Relaxed structures from a DFT study of the Ta adatom on Si-terminated C40 TaSi2(10-11)

They can include metastable forms and reference structures, such as a clean host or a free molecule. Learned potentials proposed many of the starting structures, and made any amorphous part.

A slab (Si51Ta22), relaxed in r2SCAN with the first 33 atoms held:
73
Lattice="7.1649 -7.7528 0 7.1649 7.7528 0 0 0 24" pbc="T T F"
Ta 8.359 -5.366 6.5
Si 1.253 -0.216 6.529
Si 6.03 -0.216 6.529
Si 10.806 -0.216 6.529
Ta 5.971 2.387 6.5
Ta 10.747 2.387 6.5
Si 7.165 -3.113 7.025
Si 4.777 4.639 7.025
Si 9.553 4.639 7.025
Si 3.523 -0.915 7.637
Si 8.3 -0.915 7.637
Si 13.076 -0.915 7.637
Si 5.912 -6.12 7.695
Si 3.523 1.633 7.695
Si 8.3 1.633 7.695
Si 4.777 -3.922 8.307
Si 9.553 -3.922 8.307
Si 7.165 3.831 8.307
Ta 5.971 -1.669 8.832
Ta 10.747 -1.669 8.832
Si 1.253 0.933 8.803
Si 6.03 0.933 8.803
Si 10.806 0.933 8.803
Ta 8.359 6.084 8.832
Ta 7.165 -4.621 9.415
Ta 4.777 3.132 9.415
Ta 9.553 3.132 9.415
Si 3.642 -2.423 10.027
Si 8.418 -2.423 10.027
Ta 3.583 0.179 9.999
Ta 8.359 0.179 9.999
Ta 13.136 0.179 9.999
Si 6.03 5.33 10.027
Si 2.384 2.437 10.513
Si 7.161 2.441 10.498
Si 11.943 2.435 10.495
Si 5.921 -3.12 11.134
Si 8.316 4.63 11.143
Si 10.706 -3.109 11.155
Si 1.125 -0.599 11.211
Si 5.92 -0.593 11.22
Si 10.686 -0.575 11.202
Si 7.169 -6.147 11.83
Si 4.76 1.598 11.826
Si 9.53 1.635 11.831
Ta 3.628 -3.912 12.313
Ta 8.368 -3.874 12.322
Ta 5.983 3.845 12.321
Si 3.631 -1.294 12.404
Si 8.411 -1.244 12.368
Si 6.019 6.476 12.413
Ta 2.373 0.943 12.934
Ta 7.141 1.008 12.913
Ta 11.913 0.962 12.928
Si 6.062 -4.614 13.395
Si 3.596 3.192 13.439
Ta 6.005 -2.038 13.472
Ta 10.798 -1.997 13.518
Si 8.428 3.201 13.46
Ta 8.405 5.74 13.47
Si 7.209 -7.467 14.005
Si 4.841 0.187 14.019
Si 9.536 0.256 14.043
Si 8.341 -2.373 14.617
Si 3.623 -2.618 14.666
Si 5.926 2.602 14.745
Si 10.673 2.618 14.743
Si 6.086 5.121 14.664
Ta 8.32 -5.033 14.91
Si 5.894 -5.976 15.375
Si 3.568 1.706 15.374
Si 8.342 1.803 15.462
Si 10.233 -3.402 15.735

A slab (Si51Ta22), relaxed in r2SCAN with the first 33 atoms held:
73
Lattice="7.1649 -7.7528 0 7.1649 7.7528 0 0 0 24" pbc="T T F"
Ta 8.359 -5.366 6.5
Si 1.253 -0.216 6.529
Si 6.03 -0.216 6.529
Si 10.806 -0.216 6.529
Ta 5.971 2.387 6.5
Ta 10.747 2.387 6.5
Si 7.165 -3.113 7.025
Si 4.777 4.639 7.025
Si 9.553 4.639 7.025
Si 3.523 -0.915 7.637
Si 8.3 -0.915 7.637
Si 13.076 -0.915 7.637
Si 5.912 -6.12 7.695
Si 3.523 1.633 7.695
Si 8.3 1.633 7.695
Si 4.777 -3.922 8.307
Si 9.553 -3.922 8.307
Si 7.165 3.831 8.307
Ta 5.971 -1.669 8.832
Ta 10.747 -1.669 8.832
Si 1.253 0.933 8.803
Si 6.03 0.933 8.803
Si 10.806 0.933 8.803
Ta 8.359 6.084 8.832
Ta 7.165 -4.621 9.415
Ta 4.777 3.132 9.415
Ta 9.553 3.132 9.415
Si 3.642 -2.423 10.027
Si 8.418 -2.423 10.027
Ta 3.583 0.179 9.999
Ta 8.359 0.179 9.999
Ta 13.136 0.179 9.999
Si 6.03 5.33 10.027
Si 2.378 2.441 10.513
Si 7.166 2.448 10.484
Si 11.947 2.441 10.496
Si 5.912 -3.112 11.14
Si 10.71 -3.108 11.138
Si 8.315 4.629 11.146
Si 1.12 -0.612 11.205
Si 5.925 -0.593 11.221
Si 10.701 -0.582 11.204
Si 7.182 -6.132 11.816
Si 4.753 1.621 11.813
Si 9.538 1.639 11.81
Ta 3.625 -3.923 12.33
Si 8.426 -1.241 12.349
Ta 5.983 3.847 12.31
Ta 8.389 -3.848 12.358
Si 3.632 -1.302 12.408
Si 6.011 6.468 12.405
Ta 2.373 0.931 12.896
Ta 7.146 0.996 12.9
Ta 11.943 0.974 12.909
Si 6.093 -4.606 13.412
Si 3.618 3.16 13.433
Si 8.388 3.201 13.414
Ta 6.002 -2.012 13.512
Ta 10.781 -2.018 13.467
Ta 8.395 5.729 13.484
Si 7.231 -7.454 13.994
Si 4.784 0.226 13.995
Si 9.607 0.257 13.997
Si 3.608 -2.667 14.691
Si 5.844 2.647 14.724
Si 6.034 5.206 14.657
Si 8.492 -2.4 14.768
Si 10.836 2.574 14.778
Ta 8.392 -4.918 14.892
Si 7.093 -0.418 15.261
Si 6.01 -5.96 15.404
Si 3.603 1.748 15.409
Si 8.16 1.714 15.464

A slab (Si51Ta22), relaxed in r2SCAN with the first 33 atoms held:
73
Lattice="7.1649 -7.7528 0 7.1649 7.7528 0 0 0 24" pbc="T T F"
Ta 8.359 -5.366 6.5
Si 1.253 -0.216 6.529
Si 6.03 -0.216 6.529
Si 10.806 -0.216 6.529
Ta 5.971 2.387 6.5
Ta 10.747 2.387 6.5
Si 7.165 -3.113 7.025
Si 4.777 4.639 7.025
Si 9.553 4.639 7.025
Si 3.523 -0.915 7.637
Si 8.3 -0.915 7.637
Si 13.076 -0.915 7.637
Si 5.912 -6.12 7.695
Si 3.523 1.633 7.695
Si 8.3 1.633 7.695
Si 4.777 -3.922 8.307
Si 9.553 -3.922 8.307
Si 7.165 3.831 8.307
Ta 5.971 -1.669 8.832
Ta 10.747 -1.669 8.832
Si 1.253 0.933 8.803
Si 6.03 0.933 8.803
Si 10.806 0.933 8.803
Ta 8.359 6.084 8.832
Ta 7.165 -4.621 9.415
Ta 4.777 3.132 9.415
Ta 9.553 3.132 9.415
Si 3.642 -2.423 10.027
Si 8.418 -2.423 10.027
Ta 3.583 0.179 9.999
Ta 8.359 0.179 9.999
Ta 13.136 0.179 9.999
Si 6.03 5.33 10.027
Si 2.388 2.446 10.514
Si 7.152 2.439 10.498
Si 11.939 2.447 10.496
Si 5.9 -3.12 11.109
Si 10.702 -3.138 11.156
Si 1.132 -0.602 11.217
Si 5.919 -0.583 11.206
Si 10.706 -0.6 11.203
Si 8.299 4.623 11.15
Si 7.146 -6.121 11.825
Si 9.548 1.644 11.807
Si 4.743 1.518 11.993
Ta 3.608 -3.881 12.328
Ta 8.369 -3.87 12.343
Si 8.444 -1.273 12.339
Ta 5.971 3.81 12.34
Si 3.664 -1.211 12.414
Si 5.999 6.448 12.39
Ta 7.19 0.952 12.899
Ta 11.943 1 12.866
Ta 2.274 0.985 12.953
Si 6.009 -4.554 13.406
Ta 6.032 -2.003 13.418
Si 8.369 3.196 13.44
Ta 10.8 -2.05 13.485
Si 3.621 3.131 13.53
Ta 8.395 5.725 13.483
Si 9.689 0.242 13.941
Si 7.106 -7.557 14.011
Ta 4.612 0.173 14.529
Si 3.652 -2.49 14.603
Si 8.485 -2.531 14.701
Si 6.043 5.092 14.687
Si 8.142 -4.959 14.823
Si 6.037 2.47 14.85
Si 10.831 2.596 14.778
Si 6.996 -0.405 15.311
Si 5.941 -5.99 15.432
Si 8.364 1.636 15.438
Si 3.05 1.837 15.498

A slab (Si51Ta22), relaxed in r2SCAN with the first 33 atoms held:
73
Lattice="7.1649 -7.7528 0 7.1649 7.7528 0 0 0 24" pbc="T T F"
Ta 8.359 -5.366 6.5
Si 1.253 -0.216 6.529
Si 6.03 -0.216 6.529
Si 10.806 -0.216 6.529
Ta 5.971 2.387 6.5
Ta 10.747 2.387 6.5
Si 7.165 -3.113 7.025
Si 4.777 4.639 7.025
Si 9.553 4.639 7.025
Si 3.523 -0.915 7.637
Si 8.3 -0.915 7.637
Si 13.076 -0.915 7.637
Si 5.912 -6.12 7.695
Si 3.523 1.633 7.695
Si 8.3 1.633 7.695
Si 4.777 -3.922 8.307
Si 9.553 -3.922 8.307
Si 7.165 3.831 8.307
Ta 5.971 -1.669 8.832
Ta 10.747 -1.669 8.832
Si 1.253 0.933 8.803
Si 6.03 0.933 8.803
Si 10.806 0.933 8.803
Ta 8.359 6.084 8.832
Ta 7.165 -4.621 9.415
Ta 4.777 3.132 9.415
Ta 9.553 3.132 9.415
Si 3.642 -2.423 10.027
Si 8.418 -2.423 10.027
Ta 3.583 0.179 9.999
Ta 8.359 0.179 9.999
Ta 13.136 0.179 9.999
Si 6.03 5.33 10.027
Si 2.385 2.445 10.48
Si 11.939 2.443 10.498
Si 7.15 2.46 10.509
Si 5.922 -3.147 11.149
Si 10.686 -3.103 11.103
Si 8.315 4.65 11.144
Si 1.14 -0.584 11.2
Si 5.912 -0.628 11.212
Si 10.698 -0.597 11.2
Si 7.135 -6.127 11.847
Si 4.857 1.617 11.84
Si 9.576 1.593 11.784
Ta 3.616 -3.898 12.329
Ta 8.357 -3.911 12.306
Si 6.029 6.49 12.276
Si 3.658 -1.274 12.406
Si 8.377 -1.295 12.366
Ta 6.011 3.915 12.413
Ta 2.427 0.976 12.83
Ta 7.193 0.922 12.87
Ta 11.885 0.946 12.952
Si 3.582 3.167 13.222
Si 8.456 3.134 13.318
Ta 10.733 -2.021 13.447
Si 6.003 -4.618 13.527
Ta 5.999 -2.07 13.486
Ta 8.404 5.757 13.503
Si 9.525 0.187 13.979
Si 4.841 0.255 14
Si 7.503 -7.313 14.135
Si 3.666 -2.631 14.684
Si 8.353 -2.626 14.664
Si 8.528 -5.137 14.799
Ta 13.057 -1.34 14.829
Si 10.568 2.598 14.752
Si 4.807 3.956 15.038
Si 7.155 4.083 15.097
Si 8.304 1.838 15.34
Si 12.798 1.318 15.45
Si 3.617 1.821 15.453

A slab (Si51Ta22), relaxed in r2SCAN with the first 33 atoms held:
73
Lattice="7.1649 -7.7528 0 7.1649 7.7528 0 0 0 24" pbc="T T F"
Ta 8.359 -5.366 6.5
Si 1.253 -0.216 6.529
Si 6.03 -0.216 6.529
Si 10.806 -0.216 6.529
Ta 5.971 2.387 6.5
Ta 10.747 2.387 6.5
Si 7.165 -3.113 7.025
Si 4.777 4.639 7.025
Si 9.553 4.639 7.025
Si 3.523 -0.915 7.637
Si 8.3 -0.915 7.637
Si 13.076 -0.915 7.637
Si 5.912 -6.12 7.695
Si 3.523 1.633 7.695
Si 8.3 1.633 7.695
Si 4.777 -3.922 8.307
Si 9.553 -3.922 8.307
Si 7.165 3.831 8.307
Ta 5.971 -1.669 8.832
Ta 10.747 -1.669 8.832
Si 1.253 0.933 8.803
Si 6.03 0.933 8.803
Si 10.806 0.933 8.803
Ta 8.359 6.084 8.832
Ta 7.165 -4.621 9.415
Ta 4.777 3.132 9.415
Ta 9.553 3.132 9.415
Si 3.642 -2.423 10.027
Si 8.418 -2.423 10.027
Ta 3.583 0.179 9.999
Ta 8.359 0.179 9.999
Ta 13.136 0.179 9.999
Si 6.03 5.33 10.027
Si 2.385 2.436 10.489
Si 7.145 2.448 10.525
Si 11.937 2.436 10.49
Si 5.915 -3.127 11.131
Si 10.69 -3.118 11.135
Si 8.305 4.622 11.148
Si 1.126 -0.592 11.193
Si 5.927 -0.601 11.217
Si 10.685 -0.58 11.197
Si 7.138 -6.13 11.828
Si 4.78 1.601 11.849
Si 9.525 1.619 11.847
Ta 3.616 -3.906 12.297
Ta 8.364 -3.894 12.287
Si 3.659 -1.275 12.391
Si 8.398 -1.287 12.428
Ta 5.988 3.869 12.418
Si 6.007 6.479 12.363
Ta 2.339 0.932 12.914
Ta 7.152 0.97 12.937
Ta 11.914 0.976 12.899
Si 3.558 3.155 13.319
Si 6.021 -4.577 13.44
Ta 8.441 5.764 13.447
Ta 6.018 -2.04 13.467
Ta 10.783 -2.044 13.484
Si 8.45 3.203 13.519
Si 7.128 -7.539 14.005
Si 9.594 0.214 14.019
Si 4.822 0.175 14.054
Si 8.245 -5.149 14.701
Si 8.444 -2.682 14.702
Si 3.646 -2.63 14.659
Si 10.757 2.619 14.727
Si 6.349 5.266 14.773
Si 6.193 2.438 14.853
Si 3.388 1.697 15.312
Si 5.967 -5.973 15.448
Si 8.504 1.738 15.503
Ta 4.419 4.003 15.499

A slab (Si51Ta22), relaxed in r2SCAN with the first 33 atoms held:
73
Lattice="7.1649 -7.7528 0 7.1649 7.7528 0 0 0 24" pbc="T T F"
Ta 8.359 -5.366 6.5
Si 1.253 -0.216 6.529
Si 6.03 -0.216 6.529
Si 10.806 -0.216 6.529
Ta 5.971 2.387 6.5
Ta 10.747 2.387 6.5
Si 7.165 -3.113 7.025
Si 4.777 4.639 7.025
Si 9.553 4.639 7.025
Si 3.523 -0.915 7.637
Si 8.3 -0.915 7.637
Si 13.076 -0.915 7.637
Si 5.912 -6.12 7.695
Si 3.523 1.633 7.695
Si 8.3 1.633 7.695
Si 4.777 -3.922 8.307
Si 9.553 -3.922 8.307
Si 7.165 3.831 8.307
Ta 5.971 -1.669 8.832
Ta 10.747 -1.669 8.832
Si 1.253 0.933 8.803
Si 6.03 0.933 8.803
Si 10.806 0.933 8.803
Ta 8.359 6.084 8.832
Ta 7.165 -4.621 9.415
Ta 4.777 3.132 9.415
Ta 9.553 3.132 9.415
Si 3.642 -2.423 10.027
Si 8.418 -2.423 10.027
Ta 3.583 0.179 9.999
Ta 8.359 0.179 9.999
Ta 13.136 0.179 9.999
Si 6.03 5.33 10.027
Si 2.389 2.437 10.505
Si 7.166 2.445 10.493
Si 11.947 2.436 10.507
Si 5.919 -3.11 11.136
Si 8.32 4.63 11.146
Si 10.719 -3.114 11.153
Si 1.114 -0.605 11.204
Si 5.923 -0.577 11.203
Si 10.69 -0.588 11.226
Si 7.177 -6.144 11.811
Si 4.758 1.605 11.841
Si 9.538 1.631 11.835
Ta 3.631 -3.9 12.314
Ta 8.4 -3.892 12.334
Ta 6.001 3.836 12.318
Si 3.622 -1.287 12.401
Si 8.365 -1.262 12.374
Si 5.988 6.468 12.424
Ta 2.385 0.934 12.893
Ta 7.15 1.012 12.9
Ta 11.929 0.984 12.946
Si 6.11 -4.579 13.427
Si 8.431 3.207 13.449
Ta 5.97 -2.032 13.488
Ta 10.746 -2.031 13.509
Si 3.635 3.16 13.452
Ta 8.374 5.755 13.466
Si 7.255 -7.416 14.01
Si 4.84 0.203 14.025
Si 9.538 0.234 14.042
Si 8.349 -2.421 14.627
Si 3.573 -2.615 14.662
Si 5.946 2.599 14.746
Si 10.652 2.654 14.742
Si 6.004 5.151 14.669
Ta 8.463 -5.037 14.903
Si 5.956 -5.969 15.406
Si 3.664 1.719 15.416
Si 8.342 1.804 15.45
Si 6.449 -3.377 15.81

A slab (Si51Ta22), relaxed in r2SCAN with the first 33 atoms held:
73
Lattice="7.1649 -7.7528 0 7.1649 7.7528 0 0 0 24" pbc="T T F"
Ta 8.359 -5.366 6.5
Si 1.253 -0.216 6.529
Si 6.03 -0.216 6.529
Si 10.806 -0.216 6.529
Ta 5.971 2.387 6.5
Ta 10.747 2.387 6.5
Si 7.165 -3.113 7.025
Si 4.777 4.639 7.025
Si 9.553 4.639 7.025
Si 3.523 -0.915 7.637
Si 8.3 -0.915 7.637
Si 13.076 -0.915 7.637
Si 5.912 -6.12 7.695
Si 3.523 1.633 7.695
Si 8.3 1.633 7.695
Si 4.777 -3.922 8.307
Si 9.553 -3.922 8.307
Si 7.165 3.831 8.307
Ta 5.971 -1.669 8.832
Ta 10.747 -1.669 8.832
Si 1.253 0.933 8.803
Si 6.03 0.933 8.803
Si 10.806 0.933 8.803
Ta 8.359 6.084 8.832
Ta 7.165 -4.621 9.415
Ta 4.777 3.132 9.415
Ta 9.553 3.132 9.415
Si 3.642 -2.423 10.027
Si 8.418 -2.423 10.027
Ta 3.583 0.179 9.999
Ta 8.359 0.179 9.999
Ta 13.136 0.179 9.999
Si 6.03 5.33 10.027
Si 2.397 2.444 10.476
Si 7.166 2.435 10.496
Si 11.928 2.446 10.525
Si 5.915 -3.121 11.139
Si 10.716 -3.102 11.134
Si 8.309 4.619 11.126
Si 1.142 -0.61 11.201
Si 5.902 -0.586 11.213
Si 10.688 -0.564 11.239
Si 7.186 -6.184 11.808
Si 4.763 1.633 11.81
Si 9.529 1.624 11.859
Ta 8.42 -3.908 12.299
Ta 6.007 3.854 12.296
Ta 3.615 -3.891 12.411
Si 3.615 -1.275 12.362
Si 8.381 -1.276 12.392
Si 13.133 -1.253 12.407
Ta 2.394 0.988 12.862
Ta 7.125 0.987 12.914
Ta 11.898 1.014 13.041
Si 6.148 -4.603 13.26
Si 3.664 3.196 13.409
Ta 8.339 5.732 13.424
Ta 5.981 -2.056 13.503
Ta 10.754 -2.014 13.479
Si 8.375 3.193 13.459
Si 7.267 -7.563 14.02
Si 4.775 0.223 14.001
Si 9.505 0.197 14.047
Si 8.47 -5.169 14.742
Si 8.387 -2.643 14.658
Si 3.392 -2.371 14.698
Si 5.866 2.671 14.734
Si 5.999 5.169 14.653
Si 10.277 2.488 14.83
Ta 5.095 -3.999 15.38
Si 3.58 1.78 15.406
Si 6.32 -6.151 15.545
Si 8.109 1.634 15.45

A slab (Si51Ta22), relaxed in r2SCAN with the first 33 atoms held:
73
Lattice="7.1649 -7.7528 0 7.1649 7.7528 0 0 0 24" pbc="T T F"
Ta 8.359 -5.366 6.5
Si 1.253 -0.216 6.529
Si 6.03 -0.216 6.529
Si 10.806 -0.216 6.529
Ta 5.971 2.387 6.5
Ta 10.747 2.387 6.5
Si 7.165 -3.113 7.025
Si 4.777 4.639 7.025
Si 9.553 4.639 7.025
Si 3.523 -0.915 7.637
Si 8.3 -0.915 7.637
Si 13.076 -0.915 7.637
Si 5.912 -6.12 7.695
Si 3.523 1.633 7.695
Si 8.3 1.633 7.695
Si 4.777 -3.922 8.307
Si 9.553 -3.922 8.307
Si 7.165 3.831 8.307
Ta 5.971 -1.669 8.832
Ta 10.747 -1.669 8.832
Si 1.253 0.933 8.803
Si 6.03 0.933 8.803
Si 10.806 0.933 8.803
Ta 8.359 6.084 8.832
Ta 7.165 -4.621 9.415
Ta 4.777 3.132 9.415
Ta 9.553 3.132 9.415
Si 3.642 -2.423 10.027
Si 8.418 -2.423 10.027
Ta 3.583 0.179 9.999
Ta 8.359 0.179 9.999
Ta 13.136 0.179 9.999
Si 6.03 5.33 10.027
Si 2.389 2.434 10.506
Si 7.141 2.478 10.508
Si 11.949 2.452 10.499
Si 10.7 -3.144 11.146
Si 5.931 -3.112 11.162
Si 1.126 -0.567 11.215
Si 5.905 -0.602 11.204
Si 10.705 -0.6 11.212
Si 8.304 4.645 11.15
Si 7.129 -6.111 11.826
Si 9.628 1.609 11.754
Si 4.817 1.606 11.908
Ta 3.594 -3.878 12.325
Ta 8.403 -3.924 12.333
Si 3.638 -1.267 12.291
Si 13.169 -1.226 12.27
Si 8.405 -1.338 12.372
Ta 6.015 3.916 12.464
Ta 7.277 0.918 12.723
Ta 2.324 0.964 12.935
Ta 11.927 1.027 12.932
Ta 10.75 -2.024 13.429
Si 8.459 3.111 13.378
Si 6.017 -4.508 13.489
Ta 5.958 -1.966 13.496
Ta 8.362 5.711 13.519
Si 3.599 3.199 13.58
Si 7.117 -7.492 14.043
Si 9.608 0.181 13.953
Si 4.053 -0.347 14.474
Ta 5.59 1.81 14.585
Si 5.875 5.898 14.645
Si 3.572 -2.751 14.697
Si 8.383 -2.613 14.668
Si 8.212 -5.106 14.787
Si 10.622 2.534 14.766
Si 7.054 3.955 15.141
Si 8.187 1.524 15.29
Si 5.946 -5.931 15.498
Si 3.151 1.689 15.544

A slab (Si51Ta22), relaxed in r2SCAN with the first 33 atoms held:
73
Lattice="7.1649 -7.7528 0 7.1649 7.7528 0 0 0 24" pbc="T T F"
Ta 8.359 -5.366 6.5
Si 1.253 -0.216 6.529
Si 6.03 -0.216 6.529
Si 10.806 -0.216 6.529
Ta 5.971 2.387 6.5
Ta 10.747 2.387 6.5
Si 7.165 -3.113 7.025
Si 4.777 4.639 7.025
Si 9.553 4.639 7.025
Si 3.523 -0.915 7.637
Si 8.3 -0.915 7.637
Si 13.076 -0.915 7.637
Si 5.912 -6.12 7.695
Si 3.523 1.633 7.695
Si 8.3 1.633 7.695
Si 4.777 -3.922 8.307
Si 9.553 -3.922 8.307
Si 7.165 3.831 8.307
Ta 5.971 -1.669 8.832
Ta 10.747 -1.669 8.832
Si 1.253 0.933 8.803
Si 6.03 0.933 8.803
Si 10.806 0.933 8.803
Ta 8.359 6.084 8.832
Ta 7.165 -4.621 9.415
Ta 4.777 3.132 9.415
Ta 9.553 3.132 9.415
Si 3.642 -2.423 10.027
Si 8.418 -2.423 10.027
Ta 3.583 0.179 9.999
Ta 8.359 0.179 9.999
Ta 13.136 0.179 9.999
Si 6.03 5.33 10.027
Si 2.368 2.448 10.524
Si 7.161 2.436 10.49
Si 11.938 2.436 10.489
Si 5.913 -3.118 11.135
Si 10.693 -3.131 11.148
Si 8.303 4.626 11.131
Si 1.15 -0.601 11.217
Si 5.909 -0.58 11.197
Si 10.679 -0.592 11.193
Si 7.169 -6.152 11.849
Si 4.748 1.619 11.847
Si 9.527 1.623 11.828
Ta 6.004 3.847 12.297
Ta 10.752 3.858 12.287
Ta 8.377 -3.884 12.418
Si 3.622 -1.287 12.428
Si 8.396 -1.274 12.364
Si 6.047 6.479 12.39
Ta 11.892 0.933 12.914
Ta 2.375 0.97 12.937
Ta 7.138 0.976 12.899
Si 5.947 -4.598 13.318
Ta 10.83 -1.989 13.446
Si 8.41 3.176 13.44
Ta 6.006 -2.044 13.484
Si 3.672 3.203 13.518
Ta 8.407 5.713 13.467
Si 4.818 0.214 14.018
Si 9.516 0.213 14.005
Si 7.211 -7.577 14.055
Si 3.666 -2.682 14.703
Si 5.98 2.619 14.727
Si 10.633 2.604 14.701
Si 6.034 5.124 14.658
Si 8.738 -2.487 14.773
Si 8.581 -5.316 14.853
Si 5.776 -6.055 15.312
Si 8.355 1.779 15.447
Ta 6.808 -3.75 15.499
Si 3.727 1.737 15.501

A slab (Si51Ta22), relaxed in r2SCAN with the first 33 atoms held:
73
Lattice="7.1649 -7.7528 0 7.1649 7.7528 0 0 0 24" pbc="T T F"
Ta 8.359 -5.366 6.5
Si 1.253 -0.216 6.529
Si 6.03 -0.216 6.529
Si 10.806 -0.216 6.529
Ta 5.971 2.387 6.5
Ta 10.747 2.387 6.5
Si 7.165 -3.113 7.025
Si 4.777 4.639 7.025
Si 9.553 4.639 7.025
Si 3.523 -0.915 7.637
Si 8.3 -0.915 7.637
Si 13.076 -0.915 7.637
Si 5.912 -6.12 7.695
Si 3.523 1.633 7.695
Si 8.3 1.633 7.695
Si 4.777 -3.922 8.307
Si 9.553 -3.922 8.307
Si 7.165 3.831 8.307
Ta 5.971 -1.669 8.832
Ta 10.747 -1.669 8.832
Si 1.253 0.933 8.803
Si 6.03 0.933 8.803
Si 10.806 0.933 8.803
Ta 8.359 6.084 8.832
Ta 7.165 -4.621 9.415
Ta 4.777 3.132 9.415
Ta 9.553 3.132 9.415
Si 3.642 -2.423 10.027
Si 8.418 -2.423 10.027
Ta 3.583 0.179 9.999
Ta 8.359 0.179 9.999
Ta 13.136 0.179 9.999
Si 6.03 5.33 10.027
Si 2.382 2.441 10.512
Si 7.152 2.432 10.501
Si 11.944 2.441 10.493
Si 5.923 -3.124 11.144
Si 8.296 4.624 11.103
Si 10.699 -3.122 11.171
Si 1.143 -0.564 11.177
Si 5.92 -0.593 11.212
Si 10.686 -0.586 11.222
Si 4.756 1.62 11.847
Si 9.512 1.63 11.83
Si 7.138 -6.146 11.853
Ta 5.991 3.871 12.333
Ta 10.745 3.855 12.305
Si 6.05 6.491 12.348
Ta 8.373 -3.934 12.355
Si 3.664 -1.262 12.358
Si 8.402 -1.287 12.407
Ta 2.373 0.971 12.931
Ta 7.131 0.98 12.922
Ta 11.88 0.999 12.928
Si 5.97 -4.563 13.408
Ta 8.487 5.759 13.377
Ta 6.015 -2.028 13.482
Ta 10.784 -1.949 13.519
Si 3.651 3.211 13.502
Si 8.357 3.22 13.515
Si 4.784 0.204 14.046
Si 9.51 0.25 14.025
Si 7.223 -7.644 14.126
Si 3.665 -2.541 14.613
Si 8.401 -2.609 14.697
Si 10.581 2.687 14.72
Ta 6.256 5.163 14.749
Si 8.419 -5.192 14.829
Si 5.955 2.542 14.761
Si 12.257 -0.381 15.265
Si 5.628 -5.86 15.472
Si 3.567 1.726 15.455
Si 8.341 1.744 15.478

A slab (Si51Ta22), relaxed in r2SCAN with the first 33 atoms held:
73
Lattice="7.1649 -7.7528 0 7.1649 7.7528 0 0 0 24" pbc="T T F"
Ta 8.359 -5.366 6.5
Si 1.253 -0.216 6.529
Si 6.03 -0.216 6.529
Si 10.806 -0.216 6.529
Ta 5.971 2.387 6.5
Ta 10.747 2.387 6.5
Si 7.165 -3.113 7.025
Si 4.777 4.639 7.025
Si 9.553 4.639 7.025
Si 3.523 -0.915 7.637
Si 8.3 -0.915 7.637
Si 13.076 -0.915 7.637
Si 5.912 -6.12 7.695
Si 3.523 1.633 7.695
Si 8.3 1.633 7.695
Si 4.777 -3.922 8.307
Si 9.553 -3.922 8.307
Si 7.165 3.831 8.307
Ta 5.971 -1.669 8.832
Ta 10.747 -1.669 8.832
Si 1.253 0.933 8.803
Si 6.03 0.933 8.803
Si 10.806 0.933 8.803
Ta 8.359 6.084 8.832
Ta 7.165 -4.621 9.415
Ta 4.777 3.132 9.415
Ta 9.553 3.132 9.415
Si 3.642 -2.423 10.027
Si 8.418 -2.423 10.027
Ta 3.583 0.179 9.999
Ta 8.359 0.179 9.999
Ta 13.136 0.179 9.999
Si 6.03 5.33 10.027
Si 7.169 2.447 10.488
Si 11.93 2.445 10.506
Si 2.39 2.451 10.492
Si 5.925 -3.119 11.146
Si 10.698 -3.123 11.147
Si 1.147 -0.575 11.229
Si 5.912 -0.587 11.216
Si 10.672 -0.583 11.218
Si 8.315 4.649 11.183
Si 7.138 -6.085 11.779
Si 4.752 1.62 11.84
Si 9.532 1.641 11.828
Ta 3.637 -3.892 12.347
Ta 8.4 -3.905 12.325
Si 13.086 -1.344 12.328
Ta 6.003 3.821 12.318
Si 3.619 -1.264 12.397
Si 8.382 -1.281 12.407
Ta 7.166 1.005 12.884
Ta 11.886 1.002 12.934
Ta 2.363 1.014 12.962
Si 6.047 -4.573 13.519
Ta 5.984 -2.032 13.475
Ta 10.754 -2.018 13.479
Si 3.645 3.213 13.484
Si 8.438 3.211 13.452
Ta 8.376 5.784 13.546
Si 14.172 0.165 13.749
Si 4.909 0.204 14.014
Si 9.544 0.219 14.025
Si 3.661 -2.593 14.728
Si 8.391 -2.547 14.694
Si 5.976 5.117 14.667
Si 8.222 -4.974 14.77
Si 6.035 2.588 14.773
Si 10.59 2.693 14.776
Si 6.038 -6.195 15.412
Si 3.702 1.697 15.374
Si 8.336 1.752 15.438
Ta 1.457 0.424 15.518

A slab (Si51Ta22), relaxed in r2SCAN with the first 33 atoms held:
73
Lattice="7.1649 -7.7528 0 7.1649 7.7528 0 0 0 24" pbc="T T F"
Ta 8.359 -5.366 6.5
Si 1.253 -0.216 6.529
Si 6.03 -0.216 6.529
Si 10.806 -0.216 6.529
Ta 5.971 2.387 6.5
Ta 10.747 2.387 6.5
Si 7.165 -3.113 7.025
Si 4.777 4.639 7.025
Si 9.553 4.639 7.025
Si 3.523 -0.915 7.637
Si 8.3 -0.915 7.637
Si 13.076 -0.915 7.637
Si 5.912 -6.12 7.695
Si 3.523 1.633 7.695
Si 8.3 1.633 7.695
Si 4.777 -3.922 8.307
Si 9.553 -3.922 8.307
Si 7.165 3.831 8.307
Ta 5.971 -1.669 8.832
Ta 10.747 -1.669 8.832
Si 1.253 0.933 8.803
Si 6.03 0.933 8.803
Si 10.806 0.933 8.803
Ta 8.359 6.084 8.832
Ta 7.165 -4.621 9.415
Ta 4.777 3.132 9.415
Ta 9.553 3.132 9.415
Si 3.642 -2.423 10.027
Si 8.418 -2.423 10.027
Ta 3.583 0.179 9.999
Ta 8.359 0.179 9.999
Ta 13.136 0.179 9.999
Si 6.03 5.33 10.027
Si 2.397 2.446 10.487
Si 11.933 2.441 10.497
Si 7.152 2.454 10.521
Si 5.923 -3.133 11.144
Si 10.715 -3.135 11.147
Si 8.319 4.638 11.128
Si 1.151 -0.557 11.212
Si 5.897 -0.606 11.211
Si 10.691 -0.591 11.215
Si 7.139 -6.114 11.792
Si 9.54 1.624 11.831
Si 4.782 1.651 11.86
Ta 3.594 -3.882 12.293
Ta 8.39 -3.929 12.333
Si 6.067 6.516 12.273
Si 3.646 -1.27 12.353
Si 8.371 -1.301 12.372
Ta 6.032 3.891 12.421
Ta 2.422 0.98 12.891
Ta 7.146 0.951 12.872
Ta 11.859 0.944 13.013
Si 6.004 -4.616 13.433
Ta 8.42 5.778 13.428
Ta 5.977 -2.052 13.482
Ta 10.741 -2.023 13.459
Si 3.599 3.191 13.481
Si 8.427 3.189 13.464
Si 9.495 0.179 14.006
Si 4.792 0.237 14.07
Si 3.655 -2.623 14.66
Si 8.357 -2.559 14.674
Ta 13.2 -1.01 14.749
Si 10.615 2.708 14.712
Si 8.361 -5.063 14.801
Si 6.208 2.341 14.79
Si 1.235 -0.005 15.078
Si 5.171 4.349 15.063
Si 6.225 -6.254 15.239
Si 8.446 1.726 15.491
Si 3.157 1.336 15.612
